Relaxed structures: Pm-3m K3AuO(110) on Fd-3m La2Sn2O7(100)

3 cells of K3AuO(110) on 2 of La2Sn2O7(100), with [1-10] along [011]; the film is strained by +3.2% and −2.7% in the plane and −0.9% along its normal. The learned potential PET-MAD placed the film on the substrate, for up to three pairs of terminations. DFT then relaxed up to 6 Å on each side of the interface, with the rest of the substrate held and the rest of the film rigid, and the same atoms of each slab alone.

The interface (18 Au, 54 K, 28 La, 116 O and 28 Sn atoms), relaxed in r2SCAN+rVV10:
244
Lattice="7.5693 0 0 0 15.1386 0 0 0 56" pbc="T T F"
O 2.371 5.312 7.257
O 2.371 12.882 7.257
La 0.355 5.143 8.472
La 0.355 12.713 8.472
Sn 3.703 5.51 8.641
Sn 3.703 13.079 8.641
O 5.357 4.564 9.223
O 5.357 12.133 9.223
O 4.165 7.289 9.328
O 4.165 14.858 9.328
O 0.045 7.038 9.501
O 0.045 14.607 9.501
O 2.5 2.347 9.836
O 2.5 9.916 9.836
O 2.227 5.332 9.963
O 2.227 12.902 9.963
O 0.009 3.722 10.33
O 0.009 11.292 10.33
La 2.046 0.318 10.63
La 2.046 7.887 10.63
La 5.886 7.566 10.959
La 5.886 15.135 10.959
Sn 5.741 3.844 11.137
Sn 5.741 11.413 11.137
Sn 1.935 3.702 11.167
Sn 1.935 11.271 11.167
O 3.889 3.81 11.96
O 3.889 11.379 11.96
O 3.84 0.027 12.249
O 6.057 2.164 12.218
O 3.84 7.596 12.249
O 6.057 9.733 12.218
O 6.036 5.465 12.262
O 6.036 13.034 12.262
O 1.599 2.163 12.45
O 1.573 5.165 12.532
O 1.599 9.732 12.45
O 1.573 12.734 12.532
O 0.005 0 12.863
O 0.005 7.569 12.863
La 3.709 5.725 13.647
La 3.709 13.294 13.647
La 3.775 1.84 13.699
Sn 0.015 1.865 13.718
Sn 0.011 5.699 13.713
Sn 0.015 9.435 13.718
La 3.775 9.409 13.699
Sn 0.011 13.269 13.713
O 0 3.785 14.553
O 0 11.354 14.553
O 1.554 1.554 15.031
O 6.015 1.554 15.031
O 3.785 3.785 15.031
O 1.554 6.015 15.031
O 6.015 6.015 15.031
O 1.554 9.124 15.031
O 6.015 9.124 15.031
O 3.785 11.354 15.031
O 1.554 13.584 15.031
O 6.015 13.584 15.031
O 3.785 0 15.509
O 3.785 7.569 15.509
Sn 1.892 0 16.369
Sn 5.677 0 16.369
La 1.892 3.785 16.369
La 5.677 3.785 16.369
Sn 1.892 7.569 16.369
Sn 5.677 7.569 16.369
La 1.892 11.354 16.369
La 5.677 11.354 16.369
O 0 0 17.229
O 0 7.569 17.229
O 2.23 1.554 17.707
O 5.339 1.554 17.707
O 0 3.785 17.707
O 2.23 6.015 17.707
O 5.339 6.015 17.707
O 2.23 9.124 17.707
O 5.339 9.124 17.707
O 0 11.354 17.707
O 2.23 13.584 17.707
O 5.339 13.584 17.707
O 3.785 3.785 18.185
O 3.785 11.354 18.185
La 0 1.892 19.045
Sn 3.785 1.892 19.045
La 0 5.677 19.045
Sn 3.785 5.677 19.045
La 0 9.462 19.045
Sn 3.785 9.462 19.045
La 0 13.246 19.045
Sn 3.785 13.246 19.045
O 3.785 0 19.905
O 3.785 7.569 19.905
O 0 0 20.383
O 2.23 2.23 20.383
O 5.339 2.23 20.383
O 2.23 5.339 20.383
O 5.339 5.339 20.383
O 0 7.569 20.383
O 2.23 9.8 20.383
O 5.339 9.8 20.383
O 2.23 12.908 20.383
O 5.339 12.908 20.383
O 0 3.785 20.861
O 0 11.354 20.861
La 1.913 0.026 21.745
La 5.666 0.046 21.733
Sn 1.911 3.772 21.674
Sn 5.672 3.761 21.69
La 1.909 7.638 21.714
La 5.65 7.655 21.738
Sn 1.889 11.349 21.732
Sn 5.663 11.338 21.723
O 3.79 3.724 22.539
O 3.773 11.321 22.542
O 1.557 2.219 22.918
O 6.122 2.249 22.994
O 1.505 9.808 23.029
O 6.053 9.806 23.046
O 1.617 5.342 23.114
O 5.907 5.339 23.088
O 3.773 7.527 23.068
O 5.935 12.919 23.128
O 3.794 15.098 23.081
O 1.576 12.878 23.261
O 0.009 7.547 23.486
O 7.549 15.105 23.497
Sn 7.519 5.647 24.209
Sn 0.132 1.9 24.342
La 3.769 5.508 24.322
Sn 7.552 9.483 24.444
La 3.836 13.093 24.387
Sn 7.475 13.251 24.398
La 3.829 1.856 24.498
La 3.61 9.348 24.597
O 0.138 3.852 25.123
O 7.402 11.42 25.264
O 1.759 1.459 25.443
O 6.055 1.693 25.576
O 5.972 8.977 25.726
O 1.514 9.099 25.688
O 4.199 3.847 25.822
O 3.995 11.287 25.845
O 3.818 7.212 25.981
O 6.925 6.143 26.065
O 4.362 14.569 26.063
O 7.184 13.979 26.275
La 6.164 3.789 27.043
Sn 5.537 7.337 26.989
Sn 5.91 0.359 27.075
K 1.548 7.1 27.235
K 1.805 11.238 27.225
La 5.709 10.975 27.305
K 1.833 15.018 27.266
K 2.381 2.936 27.491
O 7.303 1.517 28.044
O 5.348 5.725 28.195
O 4.466 1.13 28.32
O 5.634 8.731 28.406
O 4.246 11.46 28.925
Au 7.336 13.576 29.26
K 3.992 13.918 29.328
Au 0.405 9.165 29.547
Au 0.557 4.395 29.561
K 3.574 9.157 29.621
K 6.085 1.678 30.376
K 6.065 6.663 30.528
K 1.89 1.621 30.844
K 5.861 11.311 31.055
K 1.894 11.694 31.055
K 2.083 6.491 31.254
O 0.153 1.515 32.658
Au 3.825 14.105 32.735
K 7.406 14.146 32.667
K 7.392 4.025 32.816
O 0.122 6.546 32.768
Au 3.866 4.013 32.855
Au 3.903 9.042 32.91
K 0.138 9.06 32.885
O 0.113 11.606 32.855
K 1.988 1.501 34.584
K 5.772 1.501 34.584
K 1.988 6.548 34.584
K 5.772 6.548 34.584
K 1.988 11.594 34.584
K 5.772 11.594 34.584
O 3.88 1.501 36.401
Au 0.095 4.025 36.401
K 3.88 4.025 36.401
O 3.88 6.548 36.401
Au 0.095 9.071 36.401
K 3.88 9.071 36.401
O 3.88 11.594 36.401
Au 0.095 14.117 36.401
K 3.88 14.117 36.401
K 1.988 1.501 38.218
K 5.772 1.501 38.218
K 1.988 6.548 38.218
K 5.772 6.548 38.218
K 1.988 11.594 38.218
K 5.772 11.594 38.218
O 0.095 1.501 40.034
K 0.095 4.025 40.034
Au 3.88 4.025 40.034
O 0.095 6.548 40.034
K 0.095 9.071 40.034
Au 3.88 9.071 40.034
O 0.095 11.594 40.034
K 0.095 14.117 40.034
Au 3.88 14.117 40.034
K 1.988 1.501 41.851
K 5.772 1.501 41.851
K 1.988 6.548 41.851
K 5.772 6.548 41.851
K 1.988 11.594 41.851
K 5.772 11.594 41.851
O 3.88 1.501 43.667
Au 0.095 4.025 43.667
K 3.88 4.025 43.667
O 3.88 6.548 43.667
Au 0.095 9.071 43.667
K 3.88 9.071 43.667
O 3.88 11.594 43.667
Au 0.095 14.117 43.667
K 3.88 14.117 43.667
K 5.931 1.5 45.294
K 5.931 6.546 45.294
K 5.931 11.592 45.294
K 2.105 1.503 45.64
K 2.105 6.549 45.64
K 2.105 11.595 45.64
Au 4.085 4.031 47.132
Au 4.085 9.078 47.132
Au 4.085 14.124 47.132
O 7.55 1.502 47.3
O 7.55 6.548 47.3
O 7.55 11.594 47.3
K 0.532 4.027 47.399
K 0.532 9.073 47.399
K 0.532 14.119 47.399
K 5.587 1.502 48.72
K 5.587 6.549 48.72
K 5.587 11.595 48.72

The strained slab of Pm-3m K3AuO(110) alone (18 Au, 54 K and 18 O atoms), relaxed in r2SCAN+rVV10:
90
Lattice="7.5693 0 0 0 15.1386 0 0 0 34.56" pbc="T T F"
K 1.727 1.492 6.827
K 1.725 6.542 6.828
K 1.73 11.588 6.832
K 4.321 4.018 8.034
K 4.334 9.062 8.028
K 4.33 14.11 8.044
O 3.724 1.494 8.178
O 3.725 6.542 8.176
O 3.73 11.585 8.18
Au 0.286 4.018 8.406
Au 0.287 9.063 8.412
Au 0.287 14.11 8.412
K 5.861 1.5 9.847
K 5.862 6.536 9.845
K 5.867 11.584 9.841
K 2.148 1.491 10.205
K 2.147 6.551 10.202
K 2.151 11.581 10.206
O 0.061 1.496 11.809
Au 3.949 4.02 11.842
O 0.062 6.542 11.808
Au 3.954 9.064 11.846
O 0.063 11.587 11.809
Au 3.952 14.111 11.843
K 0.062 4.019 11.858
K 0.035 9.065 11.866
K 0.041 14.111 11.857
K 1.964 1.496 13.637
K 5.749 1.496 13.637
K 1.964 6.542 13.637
K 5.749 6.542 13.637
K 1.964 11.588 13.637
K 5.749 11.588 13.637
O 3.857 1.496 15.453
Au 0.072 4.019 15.453
K 3.857 4.019 15.453
O 3.857 6.542 15.453
Au 0.072 9.065 15.453
K 3.857 9.065 15.453
O 3.857 11.588 15.453
Au 0.072 14.111 15.453
K 3.857 14.111 15.453
K 1.964 1.496 17.27
K 5.749 1.496 17.27
K 1.964 6.542 17.27
K 5.749 6.542 17.27
K 1.964 11.588 17.27
K 5.749 11.588 17.27
O 0.072 1.496 19.086
K 0.072 4.019 19.086
Au 3.857 4.019 19.086
O 0.072 6.542 19.086
K 0.072 9.065 19.086
Au 3.857 9.065 19.086
O 0.072 11.588 19.086
K 0.072 14.111 19.086
Au 3.857 14.111 19.086
K 1.964 1.496 20.903
K 5.749 1.496 20.903
K 1.964 6.542 20.903
K 5.749 6.542 20.903
K 1.964 11.588 20.903
K 5.749 11.588 20.903
O 3.857 1.496 22.72
Au 0.072 4.019 22.72
K 3.857 4.019 22.72
O 3.857 6.542 22.72
Au 0.072 9.065 22.72
K 3.857 9.065 22.72
O 3.857 11.588 22.72
Au 0.072 14.111 22.72
K 3.857 14.111 22.72
K 5.908 1.494 24.346
K 5.908 6.54 24.346
K 5.908 11.586 24.346
K 2.082 1.497 24.692
K 2.082 6.544 24.692
K 2.082 11.59 24.692
Au 4.062 4.026 26.184
Au 4.062 9.072 26.184
Au 4.062 14.118 26.184
O 7.527 1.496 26.352
O 7.527 6.542 26.352
O 7.527 11.589 26.352
K 0.509 4.021 26.452
K 0.509 9.067 26.452
K 0.509 14.114 26.452
K 5.563 1.497 27.773
K 5.563 6.543 27.773
K 5.563 11.589 27.773

The interface (18 Au, 54 K, 28 La, 116 O and 28 Sn atoms), relaxed in r2SCAN+rVV10:
244
Lattice="7.5693 0 0 0 15.1386 0 0 0 53.76" pbc="T T F"
Sn 3.788 1.858 6.812
La 7.564 5.153 6.841
Sn 3.788 9.427 6.812
La 7.564 12.722 6.841
O 3.788 7.557 7.372
O 3.788 15.126 7.372
O 7.568 7.235 7.602
O 7.568 14.804 7.602
O 2.194 2.33 7.85
O 5.38 2.328 7.855
O 1.998 5.298 7.895
O 5.567 5.295 7.896
O 2.194 9.899 7.85
O 5.38 9.898 7.855
O 1.998 12.867 7.895
O 5.567 12.864 7.896
O 0 3.703 8.64
O 0 11.272 8.64
La 1.86 7.494 8.937
La 5.706 7.495 8.943
La 1.86 15.063 8.937
La 5.706 15.065 8.943
Sn 1.9 3.805 9.282
Sn 5.671 3.805 9.284
Sn 1.9 11.375 9.282
Sn 5.671 11.374 9.284
O 3.785 3.799 10.087
O 3.785 11.368 10.087
O 3.782 7.556 10.406
O 3.782 15.125 10.406
O 1.6 2.229 10.575
O 5.968 2.231 10.577
O 1.589 5.351 10.606
O 5.979 5.352 10.604
O 1.6 9.799 10.575
O 5.968 9.8 10.577
O 1.589 12.921 10.606
O 5.979 12.922 10.604
O 7.565 0.002 10.965
O 7.565 7.571 10.965
Sn -0.001 1.875 11.837
La 3.782 1.855 11.802
La 3.783 5.716 11.826
Sn -0.001 9.445 11.837
La 3.782 9.424 11.802
La 3.783 13.285 11.826
Sn 0 5.702 11.859
Sn 0 13.271 11.859
O 0 3.785 12.723
O 0 11.354 12.723
O 1.554 1.554 13.2
O 6.015 1.554 13.2
O 3.785 3.785 13.2
O 1.554 6.015 13.2
O 6.015 6.015 13.2
O 1.554 9.124 13.2
O 6.015 9.124 13.2
O 3.785 11.354 13.2
O 1.554 13.584 13.2
O 6.015 13.584 13.2
O 3.785 0 13.679
O 3.785 7.569 13.679
Sn 1.892 0 14.539
Sn 5.677 0 14.539
La 1.892 3.785 14.539
La 5.677 3.785 14.539
Sn 1.892 7.569 14.539
Sn 5.677 7.569 14.539
La 1.892 11.354 14.539
La 5.677 11.354 14.539
O 0 0 15.399
O 0 7.569 15.399
O 2.23 1.554 15.877
O 5.339 1.554 15.877
O 0 3.785 15.877
O 2.23 6.015 15.877
O 5.339 6.015 15.877
O 2.23 9.124 15.877
O 5.339 9.124 15.877
O 0 11.354 15.877
O 2.23 13.584 15.877
O 5.339 13.584 15.877
O 3.785 3.785 16.355
O 3.785 11.354 16.355
La 0 1.892 17.215
Sn 3.785 1.892 17.215
La 0 5.677 17.215
Sn 3.785 5.677 17.215
La 0 9.462 17.215
Sn 3.785 9.462 17.215
La 0 13.246 17.215
Sn 3.785 13.246 17.215
O 3.785 0 18.075
O 3.785 7.569 18.075
O 0 0 18.553
O 2.23 2.23 18.553
O 5.339 2.23 18.553
O 2.23 5.339 18.553
O 5.339 5.339 18.553
O 0 7.569 18.553
O 2.23 9.8 18.553
O 5.339 9.8 18.553
O 2.23 12.908 18.553
O 5.339 12.908 18.553
O 0 3.785 19.031
O 0 11.354 19.031
La 5.643 0 19.84
Sn 5.662 3.791 19.85
La 1.921 -0.001 19.873
Sn 1.896 3.792 19.894
La 1.913 7.569 19.925
La 5.642 7.569 19.875
Sn 1.895 11.346 19.895
Sn 5.662 11.347 19.85
O 3.786 3.802 20.78
O 3.786 11.335 20.779
O 5.985 2.216 21.144
O 5.986 12.922 21.145
O 1.59 2.193 21.229
O 1.564 5.374 21.225
O 5.995 5.352 21.17
O 1.564 9.763 21.228
O 5.994 9.786 21.171
O 1.59 12.944 21.233
O 3.796 0 21.277
O 3.801 7.569 21.369
O 0.036 15.137 21.683
O 7.525 7.569 21.766
Sn 7.527 1.893 22.448
Sn 7.533 5.644 22.503
Sn 7.532 9.493 22.505
Sn 7.526 13.244 22.451
La 3.857 1.935 22.583
La 3.859 13.201 22.582
La 3.896 5.605 22.658
La 3.895 9.531 22.66
O 0.143 3.757 23.189
O 0.143 11.38 23.192
O 5.987 1.641 23.783
O 5.983 13.494 23.784
O 6.001 5.72 23.888
O 5.999 9.418 23.89
O 1.459 6.019 23.97
O 1.452 9.115 23.978
O 1.286 1.614 24.086
O 3.924 3.744 24.087
O 3.923 11.392 24.084
O 1.27 13.525 24.104
O 3.71 15.134 24.328
O 3.835 7.57 24.781
Sn 1.894 0.002 24.932
La 6.01 3.568 24.985
La 6.007 11.568 24.988
Sn 1.936 7.566 25.057
K 1.784 3.765 25.256
K 1.786 11.37 25.258
K 6.302 7.566 25.461
K 5.756 0.001 25.74
K 4.371 5.556 26.816
K 4.385 9.557 26.822
O 5.498 3.101 27.149
O 5.488 12.015 27.155
Au 1.126 6.132 27.32
Au 1.135 9.018 27.329
Au 1.482 0.037 27.514
O 5.327 7.548 27.864
K 3.724 2.35 28.91
K 7.293 2.881 28.904
K 7.278 12.273 28.913
K 3.692 12.75 28.903
K 3.378 7.565 29.354
K 6.942 7.56 29.619
O 1.67 2.476 30.713
O 1.66 12.614 30.732
K 1.665 4.998 30.923
K 1.641 10.094 30.917
K 1.427 15.115 31.047
Au 5.41 15.112 31.035
Au 5.298 4.944 31.107
O 1.556 7.542 31.107
Au 5.292 10.154 31.106
K 3.476 2.498 32.748
K 7.261 2.498 32.748
K 3.476 7.545 32.748
K 7.261 7.545 32.748
K 3.476 12.591 32.748
K 7.261 12.591 32.748
O 5.369 2.498 34.565
Au 1.584 5.022 34.565
K 5.369 5.022 34.565
O 5.369 7.545 34.565
Au 1.584 10.068 34.565
K 5.369 10.068 34.565
O 5.369 12.591 34.565
Au 1.584 15.114 34.565
K 5.369 15.114 34.565
K 3.476 2.498 36.381
K 7.261 2.498 36.381
K 3.476 7.545 36.381
K 7.261 7.545 36.381
K 3.476 12.591 36.381
K 7.261 12.591 36.381
O 1.584 2.498 38.198
K 1.584 5.022 38.198
Au 5.369 5.022 38.198
O 1.584 7.545 38.198
K 1.584 10.068 38.198
Au 5.369 10.068 38.198
O 1.584 12.591 38.198
K 1.584 15.114 38.198
Au 5.369 15.114 38.198
K 3.476 2.498 40.014
K 7.261 2.498 40.014
K 3.476 7.545 40.014
K 7.261 7.545 40.014
K 3.476 12.591 40.014
K 7.261 12.591 40.014
O 5.369 2.498 41.831
Au 1.584 5.022 41.831
K 5.369 5.022 41.831
O 5.369 7.545 41.831
Au 1.584 10.068 41.831
K 5.369 10.068 41.831
O 5.369 12.591 41.831
Au 1.584 15.114 41.831
K 5.369 15.114 41.831
K 7.42 2.497 43.458
K 7.42 7.543 43.458
K 7.42 12.589 43.458
K 3.594 2.5 43.804
K 3.594 7.546 43.804
K 3.594 12.592 43.804
Au 5.574 5.028 45.295
Au 5.574 10.074 45.295
Au 5.574 15.121 45.295
O 1.47 2.499 45.464
O 1.47 7.545 45.464
O 1.47 12.591 45.464
K 2.021 5.024 45.563
K 2.021 10.07 45.563
K 2.021 15.116 45.563
K 7.075 2.499 46.884
K 7.075 7.546 46.884
K 7.075 12.592 46.884

The interface (18 Au, 54 K, 28 La, 116 O and 28 Sn atoms), relaxed in r2SCAN+rVV10:
244
Lattice="7.5693 0 0 0 15.1386 0 0 0 56" pbc="T T F"
O 2.099 5.888 7.242
O 5.457 5.877 7.234
O 5.457 13.446 7.234
O 2.099 13.457 7.242
La 7.564 5.438 8.08
La 7.564 13.007 8.08
Sn 3.781 5.92 8.251
Sn 3.781 13.489 8.251
O 3.782 0.034 9.434
O 3.782 7.604 9.434
O 7.566 7.157 9.586
O 7.566 14.726 9.586
O 2.341 5.162 9.722
O 5.231 5.166 9.722
O 2.341 12.732 9.722
O 5.231 12.735 9.722
O 0 3.719 10.174
O 0 11.288 10.174
La 1.871 7.433 10.806
La 5.694 7.432 10.807
La 1.871 15.002 10.806
La 5.694 15.002 10.807
Sn 1.823 3.87 11.114
Sn 5.745 3.87 11.111
Sn 1.823 11.44 11.114
Sn 5.745 11.44 11.111
O 3.784 3.662 11.841
O 3.784 11.231 11.841
O 1.549 2.185 12.203
O 6.021 2.187 12.203
O 1.549 9.754 12.203
O 6.021 9.757 12.203
O 3.783 7.54 12.312
O 3.783 15.109 12.312
O 1.559 5.381 12.397
O 6.011 5.38 12.396
O 6.011 12.95 12.396
O 1.559 12.951 12.397
O 7.566 0.009 12.828
O 7.566 7.578 12.828
Sn 0 1.873 13.636
La 3.784 1.853 13.61
Sn 0 9.442 13.636
La 3.784 9.422 13.61
Sn 0 5.725 13.702
La 3.785 5.713 13.669
Sn 0 13.295 13.702
La 3.785 13.282 13.669
O 0 3.785 14.511
O 0 11.354 14.511
O 1.554 1.554 14.989
O 6.015 1.554 14.989
O 3.785 3.785 14.989
O 1.554 6.015 14.989
O 6.015 6.015 14.989
O 1.554 9.124 14.989
O 6.015 9.124 14.989
O 3.785 11.354 14.989
O 1.554 13.584 14.989
O 6.015 13.584 14.989
O 3.785 0 15.467
O 3.785 7.569 15.467
Sn 1.892 0 16.327
Sn 5.677 0 16.327
La 1.892 3.785 16.327
La 5.677 3.785 16.327
Sn 1.892 7.569 16.327
Sn 5.677 7.569 16.327
La 1.892 11.354 16.327
La 5.677 11.354 16.327
O 0 0 17.187
O 0 7.569 17.187
O 2.23 1.554 17.666
O 5.339 1.554 17.666
O 0 3.785 17.666
O 2.23 6.015 17.666
O 5.339 6.015 17.666
O 2.23 9.124 17.666
O 5.339 9.124 17.666
O 0 11.354 17.666
O 2.23 13.584 17.666
O 5.339 13.584 17.666
O 3.785 3.785 18.143
O 3.785 11.354 18.143
La 0 1.892 19.004
Sn 3.785 1.892 19.004
La 0 5.677 19.004
Sn 3.785 5.677 19.004
La 0 9.462 19.004
Sn 3.785 9.462 19.004
La 0 13.246 19.004
Sn 3.785 13.246 19.004
O 3.785 0 19.864
O 3.785 7.569 19.864
O 0 0 20.342
O 2.23 2.23 20.342
O 5.339 2.23 20.342
O 2.23 5.339 20.342
O 5.339 5.339 20.342
O 0 7.569 20.342
O 2.23 9.8 20.342
O 5.339 9.8 20.342
O 2.23 12.908 20.342
O 5.339 12.908 20.342
O 0 3.785 20.82
O 0 11.354 20.82
La 5.612 0 21.614
Sn 5.635 3.796 21.629
Sn 5.636 11.342 21.628
La 1.903 0 21.709
Sn 1.896 3.79 21.689
La 1.941 7.569 21.742
La 5.657 7.569 21.664
Sn 1.897 11.348 21.688
O 3.767 3.765 22.48
O 3.769 11.372 22.479
O 5.949 2.222 22.939
O 5.954 12.915 22.939
O 3.801 15.137 22.944
O 6.002 5.304 22.988
O 3.85 7.569 22.956
O 6.003 9.834 22.989
O 1.524 2.223 23.098
O 1.603 5.322 23.14
O 1.605 9.816 23.14
O 1.528 12.915 23.099
O 0.088 7.568 23.489
O 0.093 0.001 23.569
Sn 7.412 1.933 24.255
La 3.819 1.998 24.35
Sn 7.517 5.606 24.258
Sn 7.519 9.529 24.256
La 3.826 13.137 24.346
Sn 7.417 13.206 24.254
La 3.915 5.715 24.583
La 3.916 9.42 24.585
O 0.05 3.726 25.173
O 0.059 11.411 25.172
O 3.246 7.57 25.596
O 6.051 1.448 25.668
O 3.848 3.738 25.744
O 6.316 6.118 25.738
O 6.324 9.024 25.744
O 6.062 13.688 25.671
O 3.349 15.126 25.707
O 3.874 11.4 25.752
Sn 4.964 0.003 26.887
La 5.902 3.64 27.302
Sn 6.333 7.566 27.338
La 5.927 11.487 27.287
K 2.153 2.59 27.626
K 2.2 12.491 27.628
K 2.996 7.532 28.019
O 4.777 1.566 28.062
O 4.843 13.581 28.081
O 5.436 6.005 28.251
O 0.476 7.56 28.294
O 5.449 9.139 28.25
O 7.343 3.018 28.791
O 7.374 12.126 28.786
K 7.169 14.92 29.154
K 0.108 5.365 29.627
K 0.117 9.755 29.62
Au 3.362 4.853 29.71
Au 3.376 10.206 29.699
Au 2.738 15.096 29.656
K 5.079 2.265 30.674
K 5.166 7.536 30.66
K 5.036 12.776 30.712
K 1.453 2.553 31.149
K 1.747 7.541 31.249
K 1.473 12.49 31.179
Au 7.152 15.078 32.746
O 3.593 7.528 32.806
O 3.512 2.469 32.852
K 3.759 4.971 32.916
Au 7.334 5.117 32.944
Au 7.327 9.942 32.941
K 3.763 10.078 32.925
O 3.512 12.581 32.861
K 3.401 15.099 32.891
K 1.655 2.479 34.65
K 5.44 2.479 34.65
K 1.655 7.526 34.65
K 5.44 7.526 34.65
K 1.655 12.572 34.65
K 5.44 12.572 34.65
O 7.332 2.479 36.467
Au 3.547 5.003 36.467
K 7.332 5.003 36.467
O 7.332 7.526 36.467
Au 3.547 10.049 36.467
K 7.332 10.049 36.467
O 7.332 12.572 36.467
Au 3.547 15.095 36.467
K 7.332 15.095 36.467
K 1.655 2.479 38.283
K 5.44 2.479 38.283
K 1.655 7.526 38.283
K 5.44 7.526 38.283
K 1.655 12.572 38.283
K 5.44 12.572 38.283
O 3.547 2.479 40.1
K 3.547 5.003 40.1
Au 7.332 5.003 40.1
O 3.547 7.526 40.1
K 3.547 10.049 40.1
Au 7.332 10.049 40.1
O 3.547 12.572 40.1
K 3.547 15.095 40.1
Au 7.332 15.095 40.1
K 1.655 2.479 41.916
K 5.44 2.479 41.916
K 1.655 7.526 41.916
K 5.44 7.526 41.916
K 1.655 12.572 41.916
K 5.44 12.572 41.916
O 7.332 2.479 43.733
Au 3.547 5.003 43.733
K 7.332 5.003 43.733
O 7.332 7.526 43.733
Au 3.547 10.049 43.733
K 7.332 10.049 43.733
O 7.332 12.572 43.733
Au 3.547 15.095 43.733
K 7.332 15.095 43.733
K 5.28 2.478 45.36
K 5.28 7.524 45.36
K 5.28 12.57 45.36
K 1.538 2.481 45.706
K 1.538 7.527 45.706
K 1.538 12.573 45.706
Au 7.126 5.009 47.197
Au 7.126 10.055 47.197
Au 7.126 15.102 47.197
O 3.662 2.48 47.366
O 3.662 7.526 47.366
O 3.662 12.572 47.366
K 3.11 5.005 47.465
K 3.11 10.051 47.465
K 3.11 15.097 47.465
K 5.625 2.48 48.786
K 5.625 7.527 48.786
K 5.625 12.573 48.786
